Relaxed structures: I41/amd Sn(100) on Pm-3m CsAu(110)

4 cells of Sn(100) on 3 of CsAu(110), with [010] along [1-10]; the film is strained by +2.0% and −0.9% in the plane and −0.8% along its normal. The learned potential PET-MAD placed the film on the substrate, for up to three pairs of terminations. DFT then relaxed up to 6 Å on each side of the interface, with the rest of the substrate held and the rest of the film rigid, and the same atoms of each slab alone.

The interface (Au24Cs24Sn32), relaxed in r2SCAN+rVV10:
80
Lattice="0 5.9535 0 -12.6293 0 0 0 0 46.08" pbc="T T F"
Cs -12.627 2.978 6.83
Cs -8.417 2.978 6.83
Cs -4.208 2.978 6.83
Au -10.528 0.001 7.012
Au -6.318 0.001 7.012
Au -2.108 0.001 7.012
Au -10.528 2.978 9.789
Au -6.319 2.978 9.789
Au -2.109 2.978 9.789
Cs -8.42 0.001 9.884
Cs -4.211 0.001 9.884
Cs -0.001 0.001 9.884
Au -10.524 0 12.806
Au -6.315 0 12.806
Au -2.105 0 12.806
Cs -8.419 2.977 12.806
Cs -4.21 2.977 12.806
Cs 0 2.977 12.806
Cs -8.419 0 15.783
Cs -4.21 0 15.783
Cs 0 0 15.783
Au -10.524 2.977 15.783
Au -6.315 2.977 15.783
Au -2.105 2.977 15.783
Au -10.524 0 18.759
Au -6.315 0 18.759
Au -2.105 0 18.759
Cs -8.419 2.977 18.759
Cs -4.21 2.977 18.759
Cs 0 2.977 18.759
Cs -8.419 0 21.736
Cs -4.21 0 21.736
Cs 0 0 21.736
Au -10.524 2.977 21.736
Au -6.315 2.977 21.736
Au -2.105 2.977 21.736
Au -10.524 0.021 24.619
Au -6.301 0.015 24.626
Au -2.095 0.019 24.657
Cs -12.595 2.998 24.724
Cs -8.408 2.995 24.727
Cs -4.231 2.99 24.723
Cs -12.609 0.011 27.543
Cs -8.414 0.036 27.459
Cs -4.185 0.021 27.532
Au -2.084 2.995 27.771
Au -10.322 3.014 28.152
Au -6.488 3.017 28.205
Sn -8.359 3.055 30.418
Sn -2.02 3.066 30.53
Sn -11.569 3.066 30.669
Sn -5.098 3.067 30.665
Sn -5.281 0.093 31.036
Sn -2.078 0.095 30.959
Sn -11.509 0.093 31.056
Sn -8.385 0.082 31.083
Sn -6.925 3.067 33.34
Sn -10.062 3.067 33.482
Sn -0.611 3.065 33.526
Sn -3.574 0.09 33.641
Sn -3.727 3.066 33.564
Sn -9.915 0.091 33.749
Sn -6.748 0.09 33.743
Sn -0.437 0.09 33.673
Sn -11.585 0.088 36.527
Sn -8.428 0.088 36.527
Sn -5.27 0.088 36.527
Sn -2.113 0.088 36.527
Sn -11.303 3.068 36.526
Sn -8.146 3.068 36.526
Sn -4.988 3.068 36.526
Sn -1.831 3.068 36.526
Sn -9.877 3.074 39.25
Sn -6.719 3.074 39.25
Sn -3.562 3.074 39.25
Sn -0.404 3.074 39.25
Sn -9.87 0.101 39.251
Sn -6.713 0.101 39.251
Sn -3.555 0.101 39.251
Sn -0.398 0.101 39.251

The strained slab of I41/amd Sn(100) alone (Sn32), relaxed in r2SCAN+rVV10:
32
Lattice="0 5.9535 0 -12.6293 0 0 0 0 21.6" pbc="T T F"
Sn -11.473 0.101 6.605
Sn -8.316 0.101 6.605
Sn -5.159 0.101 6.605
Sn -2.001 0.101 6.605
Sn -11.462 3.077 6.606
Sn -8.305 3.077 6.606
Sn -5.147 3.077 6.606
Sn -1.99 3.077 6.606
Sn -9.832 0.091 9.323
Sn -6.675 0.091 9.323
Sn -3.518 0.091 9.323
Sn -0.36 0.091 9.323
Sn -9.942 3.068 9.323
Sn -6.784 3.068 9.323
Sn -3.627 3.068 9.323
Sn -0.47 3.068 9.323
Sn -11.604 0.086 12.271
Sn -8.447 0.086 12.271
Sn -5.289 0.086 12.271
Sn -2.132 0.086 12.271
Sn -11.322 3.067 12.27
Sn -8.165 3.067 12.27
Sn -5.008 3.067 12.27
Sn -1.85 3.067 12.27
Sn -9.889 0.099 14.995
Sn -6.732 0.099 14.995
Sn -3.574 0.099 14.995
Sn -0.417 0.099 14.995
Sn -9.896 3.073 14.994
Sn -6.738 3.073 14.994
Sn -3.581 3.073 14.994
Sn -0.424 3.073 14.994
